Relaxed point defects in Sr2Ta2O7 (Cmcm)

Each is one defect in a periodic cell, named by the atoms that it adds and removes. Nearby atoms may have rearranged, and its site needn't be the most stable one. Unless it was free, the lattice is the bulk crystal's, which may come from another functional.

La in place of one Sr atom (LaO56Sr15Ta16, charge -1), loosely relaxed in r2SCAN:
88
Lattice="-7.9156 0 5.7017 -7.9156 0 -5.7017 -5.9367 -13.6581 0" pbc="T T T"
O -11.873 -9.543 -4.41
Sr -11.871 -12.17 -4.274
Ta -7.901 -1.483 -4.264
Ta -13.848 -9.287 -4.247
Sr -9.914 -5.809 -4.194
O -9.924 -1.372 -4.071
O -13.743 -13.623 -2.897
O -9.997 -13.632 -2.882
O -13.783 -7.988 -2.915
O -9.967 -7.986 -2.904
O -13.685 -10.907 -2.833
O -10.065 -10.911 -2.832
O -11.944 -5.602 -2.775
O -7.848 -5.647 -2.808
O -12.047 -2.689 -2.795
O -7.796 -2.694 -2.79
O -15.86 -12.293 -1.606
O -7.887 -12.263 -1.619
O -9.883 -4.092 -1.608
Sr -15.842 -7.807 -1.509
Sr -7.898 -7.835 -1.517
Ta -17.798 -12.157 -1.389
Ta -13.838 -12.193 -1.425
Ta -9.905 -12.195 -1.424
Sr -11.871 -7.818 -1.358
Ta -7.917 -4.368 -1.44
Ta -3.957 -4.382 -1.443
Ta -11.876 -4.339 -1.386
Sr -13.854 -1.476 -1.39
Sr -9.889 -1.488 -1.415
Sr -5.934 -1.49 -1.408
O -5.932 -4.119 -1.315
O -13.857 -4.136 -1.246
O -11.873 -12.42 -1.121
O -3.893 -5.66 -0.076
O -15.915 -5.639 -0.059
O -11.792 -5.649 -0.051
O -7.981 -5.642 -0.083
O -15.956 -2.708 -0.084
O -11.751 -2.717 -0.077
O -7.964 -2.737 -0.052
O -13.937 -8.051 0.045
O -9.803 -8.063 0.05
O -3.906 -2.739 -0.037
O -11.693 -0.016 -0.013
O -8.123 -0.036 -0.046
O -3.734 -0.039 -0.045
O -0.198 -0.015 -0.019
O -17.743 -10.96 0.101
O -5.993 -10.963 0.095
O -17.731 -8.039 0.081
O -6.012 -8.029 0.071
O -13.933 -11.004 0.164
O -9.82 -11.017 0.181
O -13.854 -1.33 1.202
O -5.934 -1.154 1.175
O -11.869 -9.534 1.277
Sr -15.841 -12.215 1.447
La -11.873 -12.16 1.426
Ta -13.862 -9.328 1.411
Ta -9.878 -9.328 1.41
Sr -13.853 -5.852 1.357
Sr -5.937 -5.807 1.37
Ta -11.887 -1.485 1.441
Ta -7.925 -1.511 1.421
Ta -3.945 -1.511 1.424
Sr -7.897 -12.217 1.457
Ta -17.81 -9.29 1.457
Sr -9.877 -5.852 1.499
O -15.846 -9.583 1.648
O -7.895 -9.594 1.631
O -9.863 -1.364 1.606
O -13.686 -13.608 2.792
O -10.061 -13.593 2.78
O -13.635 -10.935 2.835
O -13.785 -8.036 2.775
O -9.946 -8.03 2.784
O -10.108 -10.922 2.855
O -11.931 -5.656 2.906
O -7.86 -5.611 2.917
O -11.987 -2.7 2.913
O -7.743 -2.699 2.89
O -9.909 -4.078 4.11
Ta -13.866 -12.161 4.309
Sr -11.869 -7.872 4.333
Ta -7.915 -4.341 4.314
Sr -9.905 -1.488 4.275
O -11.871 -12.444 4.488

La in place of one Sr atom (LaO112Sr31Ta32, charge +1), loosely relaxed in r2SCAN:
176
Lattice="7.9156 0 -11.4034 7.9156 0 11.4034 -1.9789 -13.6581 5.7017" pbc="T T T"
Ta 7.917 -1.495 -9.982
O 7.914 -2.713 -8.503
Ta 7.918 -4.343 -7.135
O 5.938 -4.074 -7.113
Sr 5.935 -1.446 -7.125
Sr 9.9 -1.45 -7.125
O 5.937 -13.64 -5.692
O 5.937 -10.91 -5.669
O 7.859 -5.627 -5.736
O 7.915 -2.707 -5.748
O 5.938 -7.948 -5.598
O 7.908 -9.562 -4.28
Ta 5.937 -9.319 -4.279
La 5.939 -5.87 -4.279
Sr 9.905 -5.808 -4.279
Ta 3.958 -1.491 -4.279
Ta 7.917 -1.493 -4.277
Ta 11.875 -1.497 -4.279
O 5.938 -1.272 -4.279
O 9.896 -1.274 -4.279
O 5.937 -7.948 -2.962
O 5.937 -13.645 -2.859
O 5.938 -10.911 -2.889
O 9.887 -8.002 -2.923
O 4.018 -5.627 -2.823
O 7.86 -5.628 -2.822
O 3.96 -2.708 -2.81
O 7.915 -2.71 -2.811
O 11.873 -2.706 -2.805
O 1.988 -4.089 -1.452
O 9.889 -4.091 -1.452
O 3.959 -12.371 -1.433
O 7.915 -12.372 -1.434
Ta 5.938 -12.153 -1.423
Sr 3.95 -7.845 -1.415
Sr 7.921 -7.842 -1.417
Ta 11.88 -4.36 -1.431
Ta 3.959 -4.346 -1.423
Ta 7.919 -4.345 -1.422
O 5.938 -4.074 -1.442
Sr 9.897 -1.451 -1.432
Sr 1.98 -1.449 -1.433
Sr 5.938 -1.447 -1.431
Sr 13.852 -1.45 -1.431
O 3.958 -5.646 -0.089
O 7.919 -5.646 -0.088
O 11.874 -5.631 -0.066
O 3.96 -2.721 -0.052
O 7.914 -2.723 -0.052
O 11.864 -2.71 -0.05
O 1.982 -13.654 -0.005
O 5.937 -13.653 -0.009
O 1.977 -10.942 0.043
O 5.938 -10.944 0.045
O 9.895 -10.941 0.043
O 3.957 -0.002 -0.003
O 7.916 -0.005 -0.005
O 1.976 -8.013 0.063
O 5.938 -8.021 0.053
O 9.895 -8.012 0.062
Sr 3.956 -12.195 1.424
Sr 7.919 -12.196 1.424
O 3.958 -9.575 1.415
O 7.916 -9.574 1.419
O 11.874 -9.574 1.426
Ta 1.979 -9.291 1.422
Ta 5.937 -9.291 1.424
Ta 9.895 -9.29 1.422
Sr 1.981 -5.829 1.422
Sr 5.939 -5.828 1.42
Sr 9.896 -5.828 1.422
Sr 13.853 -5.828 1.425
Ta 3.958 -1.499 1.425
Ta 7.917 -1.5 1.425
Ta 11.873 -1.499 1.421
O 1.979 -1.28 1.423
O 5.937 -1.289 1.423
O 9.896 -1.284 1.423
O 13.854 -1.285 1.422
O 5.938 -13.655 2.849
O 1.982 -10.942 2.802
O 5.936 -10.942 2.801
O 9.895 -10.941 2.802
O 1.982 -8.013 2.782
O 5.935 -8.008 2.777
O 9.894 -8.012 2.783
O 13.85 -8.02 2.792
O 7.914 -0.001 2.845
O 11.876 -0.001 2.849
O 1.978 -13.654 2.851
O 9.896 -13.652 2.851
O 0.003 -5.643 2.933
O 3.959 -5.63 2.911
O 7.918 -5.632 2.911
O 11.873 -5.644 2.933
O 3.947 -2.71 2.896
O 7.928 -2.712 2.896
O 11.877 -2.721 2.898
O -0.001 -12.37 4.279
O 3.958 -12.374 4.278
O 7.917 -12.372 4.279
O 11.875 -12.371 4.28
Ta 1.98 -12.15 4.276
Ta 5.938 -12.152 4.275
Ta 9.895 -12.149 4.275
Sr 0.007 -7.845 4.258
Sr 3.959 -7.824 4.274
Sr 7.914 -7.825 4.272
Sr 11.867 -7.843 4.262
Ta 3.964 -4.36 4.277
Ta 7.913 -4.361 4.276
Ta 11.874 -4.344 4.269
O 1.972 -4.09 4.299
O 5.938 -4.073 4.274
O 9.903 -4.091 4.298
Sr 5.937 -1.451 4.275
Sr 9.893 -1.451 4.278
O 3.961 -5.638 5.634
O 7.914 -5.639 5.633
O 9.897 -13.656 5.704
O 1.973 -10.938 5.748
O 5.937 -10.946 5.749
O 9.902 -10.937 5.747
O 11.933 -5.628 5.668
O 3.959 -2.706 5.651
O 7.917 -2.707 5.652
O 11.875 -2.709 5.657
O 1.972 -8.002 5.768
O 5.937 -8.016 5.765
O 9.902 -8.001 5.768
Sr 0.008 -12.199 7.124
Sr 3.958 -12.198 7.125
Sr 7.917 -12.198 7.124
Sr 11.868 -12.199 7.124
O 3.955 -9.57 7.125
O 7.919 -9.57 7.124
O 11.882 -9.561 7.126
Ta 1.986 -9.285 7.125
Ta 5.937 -9.29 7.125
Ta 9.888 -9.284 7.124
Sr 5.938 -5.828 7.124
Sr 9.888 -5.807 7.124
Ta 7.916 -1.497 7.123
O 5.938 -1.275 7.125
O 9.894 -1.273 7.125
O 1.98 -13.656 8.545
O 1.972 -10.937 8.502
O 5.938 -10.945 8.5
O 9.901 -10.938 8.501
O 5.937 -8.016 8.485
O 9.9 -8.002 8.48
O 3.963 -5.638 8.615
O 7.915 -5.635 8.615
O 7.917 -2.704 8.598
O 3.958 -12.371 9.97
O 7.916 -12.374 9.97
Ta 5.937 -12.151 9.975
Ta 9.894 -12.15 9.973
Ta 1.98 -12.149 9.974
Sr 3.959 -7.824 9.976
Sr 7.915 -7.821 9.975
Ta 7.914 -4.357 9.972
O 5.939 -4.072 9.976
O 7.918 -5.626 11.339
O 1.978 -13.652 11.398
O 5.937 -13.653 11.4
O 5.939 -10.941 11.448
O 7.928 -2.701 11.351
O 5.938 -8.007 11.472
Sr 3.956 -12.197 12.824
Sr 7.917 -12.196 12.825
O 7.916 -9.574 12.834
Ta 5.936 -9.29 12.825
O 5.936 -10.942 14.205
O 5.938 -13.651 14.258
Ta 5.937 -12.153 15.671

La in place of one Sr atom (LaO56Sr15Ta16, charge +1), loosely relaxed in HSE06:
88
Lattice="-7.9156 0 5.7017 -7.9156 0 -5.7017 -5.9367 -13.6581 0" pbc="T T T"
O -13.851 -13.649 -5.695
Sr -11.866 -12.207 -4.278
O -11.885 -9.577 -4.286
Ta -13.852 -9.335 -4.279
Sr -9.887 -5.836 -4.284
Ta -7.915 -1.49 -4.278
O -9.889 -1.291 -4.276
O -13.846 -7.977 -2.958
O -13.85 -13.65 -2.857
O -9.905 -10.953 -2.896
O -13.847 -10.924 -2.885
O -9.91 -8.029 -2.927
O -11.937 -5.608 -2.818
O -7.915 -5.621 -2.771
O -11.859 -2.705 -2.803
O -7.913 -2.706 -2.802
O -15.83 -12.366 -1.43
O -11.874 -12.367 -1.423
O -7.915 -12.368 -1.428
Ta -17.81 -12.158 -1.427
Ta -13.852 -12.162 -1.422
Ta -9.895 -12.158 -1.426
Sr -15.84 -7.83 -1.413
Sr -11.865 -7.83 -1.404
Sr -7.923 -7.829 -1.449
Ta -11.875 -4.333 -1.419
Ta -7.912 -4.332 -1.436
Ta -3.96 -4.334 -1.439
O -13.853 -4.067 -1.445
O -9.894 -4.106 -1.423
O -5.937 -4.066 -1.415
Sr -13.85 -1.441 -1.431
Sr -9.898 -1.447 -1.427
Sr -5.936 -1.443 -1.421
O -15.825 -5.624 -0.087
O -11.877 -5.627 -0.089
O -15.829 -2.707 -0.05
O -17.814 -10.955 0.046
O -13.854 -10.958 0.047
O -9.886 -10.952 0.044
O -5.942 -10.925 0.033
O -7.852 -5.609 -0.043
O -4.023 -5.613 -0.042
O -11.878 -2.717 -0.045
O -7.924 -2.705 -0.046
O -3.946 -2.709 -0.042
O -11.872 -0.007 0.001
O -7.917 0 -0.002
O -3.959 -0.001 0.004
O -17.819 -8.031 0.069
O -13.856 -8.048 0.064
O -9.879 -8.031 0.068
O -5.939 -7.98 0.102
Sr -15.834 -12.2 1.424
Sr -11.869 -12.199 1.423
Sr -7.924 -12.205 1.424
O -15.836 -9.579 1.431
O -11.869 -9.578 1.421
O -7.904 -9.578 1.434
Ta -17.807 -9.308 1.422
Ta -13.851 -9.316 1.424
Ta -9.894 -9.305 1.424
Sr -13.851 -5.859 1.424
La -5.94 -5.931 1.418
Sr -9.899 -5.839 1.42
Ta -11.875 -1.494 1.424
Ta -7.921 -1.494 1.424
Ta -3.956 -1.492 1.423
O -13.853 -1.294 1.425
O -9.899 -1.294 1.424
O -5.938 -1.306 1.429
O -13.85 -10.96 2.802
O -9.892 -10.951 2.806
O -13.851 -8.046 2.783
O -9.885 -8.029 2.777
O -11.874 -5.625 2.931
O -7.852 -5.609 2.888
O -11.875 -2.714 2.899
O -7.931 -2.707 2.894
O -11.873 -0.006 2.852
O -7.916 -0.003 2.855
O -3.959 -0.001 2.852
O -11.874 -12.366 4.279
Ta -13.853 -12.162 4.271
Sr -11.866 -7.832 4.255
Ta -7.911 -4.332 4.283
O -9.895 -4.109 4.278
Sr -9.899 -1.449 4.276

La in place of one Sr atom (LaO56Sr15Ta16, atomic moments summing to 0.8 μB), loosely relaxed in HSE06:
88
Lattice="-7.9156 0 5.7017 -7.9156 0 -5.7017 -5.9367 -13.6581 0" pbc="T T T"
O -13.855 -13.633 -5.69
Sr -11.87 -12.193 -4.292
O -11.881 -9.566 -4.258
Ta -13.854 -9.339 -4.278
Ta -7.899 -1.485 -4.28
O -9.904 -1.27 -4.29
Sr -9.9 -5.816 -4.237
O -13.844 -13.649 -2.85
O -9.894 -10.953 -2.909
O -13.869 -10.927 -2.894
O -13.859 -7.984 -2.944
O -9.897 -8.029 -2.906
O -11.942 -5.626 -2.802
O -7.895 -5.644 -2.756
O -11.852 -2.721 -2.833
O -7.925 -2.714 -2.819
O -11.879 0.001 -2.844
O -3.963 -0.001 -2.833
O -13.868 -4.099 -1.492
O -9.879 -4.145 -1.458
O -5.927 -4.058 -1.457
O -15.839 -12.376 -1.411
O -11.882 -12.314 -1.414
O -7.904 -12.334 -1.408
Ta -17.81 -12.153 -1.43
Ta -13.847 -12.168 -1.428
Ta -9.896 -12.172 -1.442
Sr -15.853 -7.824 -1.398
Sr -11.867 -7.806 -1.405
Sr -7.91 -7.82 -1.429
Ta -11.876 -4.303 -1.383
Ta -7.909 -4.331 -1.427
Ta -3.965 -4.34 -1.44
Sr -13.849 -1.454 -1.436
Sr -9.899 -1.461 -1.428
Sr -5.937 -1.452 -1.419
O -15.833 -5.609 -0.063
O -11.878 -5.612 -0.062
O -15.861 -2.703 -0.09
O -11.87 -2.721 -0.113
O -7.899 -2.704 -0.075
O -3.95 -2.7 -0.064
O -9.906 -13.655 -0.01
O -17.822 -13.648 0.019
O -13.825 -13.648 -0.006
O -17.821 -10.939 0.041
O -5.911 -10.909 0.031
O -7.837 -5.596 -0.024
O -4.034 -5.598 -0.029
O -9.882 -10.953 0.064
O -13.882 -10.95 0.051
O -17.828 -8.016 0.087
O -13.856 -8.037 0.069
O -9.883 -8.02 0.071
O -5.927 -7.963 0.124
Sr -15.831 -12.192 1.408
Sr -11.865 -12.208 1.408
Sr -7.927 -12.207 1.408
O -15.84 -9.568 1.425
O -11.872 -9.577 1.41
O -7.9 -9.562 1.411
Ta -17.807 -9.301 1.437
Ta -13.851 -9.325 1.416
Ta -9.898 -9.322 1.405
Sr -13.854 -5.873 1.445
Sr -9.893 -5.852 1.443
Ta -11.877 -1.472 1.427
Ta -7.934 -1.495 1.418
Ta -3.954 -1.498 1.416
O -13.871 -1.335 1.375
O -9.875 -1.297 1.365
O -5.929 -1.29 1.427
La -5.929 -5.904 1.489
O -13.848 -10.961 2.791
O -9.882 -10.945 2.809
O -13.848 -8.063 2.793
O -9.888 -8.053 2.779
O -11.875 -5.653 2.942
O -7.876 -5.635 2.904
O -11.859 -2.72 2.88
O -7.941 -2.719 2.873
O -7.915 -0.004 2.866
O -11.868 -12.362 4.281
Ta -13.858 -12.166 4.264
Sr -11.865 -7.832 4.27
Ta -7.915 -4.325 4.296
O -9.908 -4.119 4.261
Sr -9.898 -1.46 4.274
